Relaxed point defects in GeSb2Se4 (R-3m)

Each is one defect in a periodic cell, named by the atoms that it adds and removes. Nearby atoms may have rearranged, and its site needn't be the most stable one. Unless it was free, the lattice is the bulk crystal's, which may come from another functional.

Ge in place of one Sb atom (Ge17Sb31Se64, charge -1), relaxed in r2SCAN+rVV10:
112
Lattice="8.0179 -4.6291 -12.8939 0 9.2582 -12.8939 8.0179 4.6291 12.8939" pbc="T T T"
Se 8.012 4.62 -20.685
Se 8.033 2.32 -17.965
Se 6.028 5.793 -17.966
Se 10.036 5.794 -17.966
Sb 8.033 -0.005 -16.388
Sb 6.025 3.463 -16.389
Sb 10.045 3.461 -16.394
Sb 4.027 6.935 -16.39
Sb 8.033 6.943 -16.393
Sb 12.041 6.934 -16.389
Se 8.018 -2.313 -14.482
Se 6.015 1.157 -14.486
Se 10.018 1.156 -14.484
Se 4.012 4.633 -14.483
Se 8.019 4.631 -14.485
Se 12.029 4.634 -14.485
Se 2.005 8.102 -14.482
Se 6.011 8.101 -14.485
Se 10.026 8.102 -14.485
Se 14.033 8.103 -14.482
Ge 6.014 -1.154 -12.877
Ge 8.025 2.333 -12.86
Ge 2.009 5.78 -12.877
Ge 6.032 5.778 -12.863
Ge 10.01 5.781 -12.862
Ge 0.004 9.257 -12.88
Ge 4.018 9.259 -12.878
Ge 12.026 9.259 -12.877
Ge 4.05 2.335 -12.844
Ge 11.997 2.333 -12.841
Ge 8.02 9.213 -12.843
Se 8.026 0 -11.278
Se 6.03 3.472 -11.289
Se 10.021 3.474 -11.283
Se 4.021 6.937 -11.279
Se 8.028 6.925 -11.283
Se 12.033 6.937 -11.277
Sb 8.011 -2.295 -9.36
Sb 6.037 1.212 -9.356
Sb 9.981 1.214 -9.356
Sb 4.058 4.643 -9.357
Sb 11.965 4.642 -9.353
Sb 2.004 8.104 -9.363
Sb 6.029 8.061 -9.354
Sb 9.987 8.06 -9.355
Sb 14.016 8.105 -9.362
Ge 8.012 4.642 -9.349
Se 6.016 -1.158 -7.797
Se 10.012 -1.163 -7.797
Se 4.015 2.314 -7.79
Se 12.008 2.313 -7.787
Se 8.009 2.364 -7.835
Se 2.006 5.78 -7.798
Se 6.06 5.751 -7.839
Se 9.97 5.756 -7.831
Se 14.019 5.779 -7.798
Se 4.006 9.242 -7.798
Se 8.009 9.236 -7.786
Se 12.02 9.243 -7.798
Se 4.022 0.004 -5.071
Se 8.031 0.004 -5.073
Se 12.042 0.006 -5.07
Se 2.016 3.475 -5.072
Se 6.023 3.476 -5.069
Se 10.039 3.475 -5.072
Se 14.048 3.477 -5.071
Se 4.023 6.949 -5.073
Se 8.033 6.951 -5.068
Se 12.044 6.952 -5.07
Se 6.029 10.424 -5.07
Se 10.039 10.424 -5.07
Sb 2.022 1.151 -3.505
Sb 6.037 1.155 -3.497
Sb 10.028 1.156 -3.499
Sb 14.043 1.153 -3.507
Sb 4.034 4.624 -3.498
Sb 8.035 4.619 -3.472
Sb 12.034 4.627 -3.496
Sb 6.031 8.083 -3.495
Sb 10.038 8.083 -3.495
Sb 8.035 11.562 -3.506
Se 4.008 2.316 -1.589
Se 8.02 2.314 -1.6
Se 12.029 2.315 -1.591
Se 6.012 5.79 -1.6
Se 10.023 5.786 -1.604
Se 8.019 9.26 -1.59
Ge 2.013 3.474 0.016
Ge 6.018 3.469 0.018
Ge 10.027 3.468 0.019
Ge 8.021 6.944 0.02
Ge 6.015 10.408 0.015
Se 2.016 1.153 1.612
Se 6.022 1.16 1.609
Se 10.032 1.159 1.61
Se 14.039 1.153 1.612
Se 4.024 4.62 1.611
Se 8.026 4.623 1.629
Se 12.03 4.621 1.61
Se 6.027 8.092 1.611
Se 10.026 8.092 1.609
Se 8.028 11.565 1.612
Sb 3.997 2.322 3.525
Sb 8.009 2.31 3.519
Sb 12.017 2.324 3.524
Sb 5.995 5.799 3.522
Sb 10.024 5.8 3.522
Sb 8.011 9.265 3.525
Se 6.008 3.462 5.093
Se 10.017 3.463 5.094
Se 8.013 6.934 5.095
Se 8.032 4.635 7.815
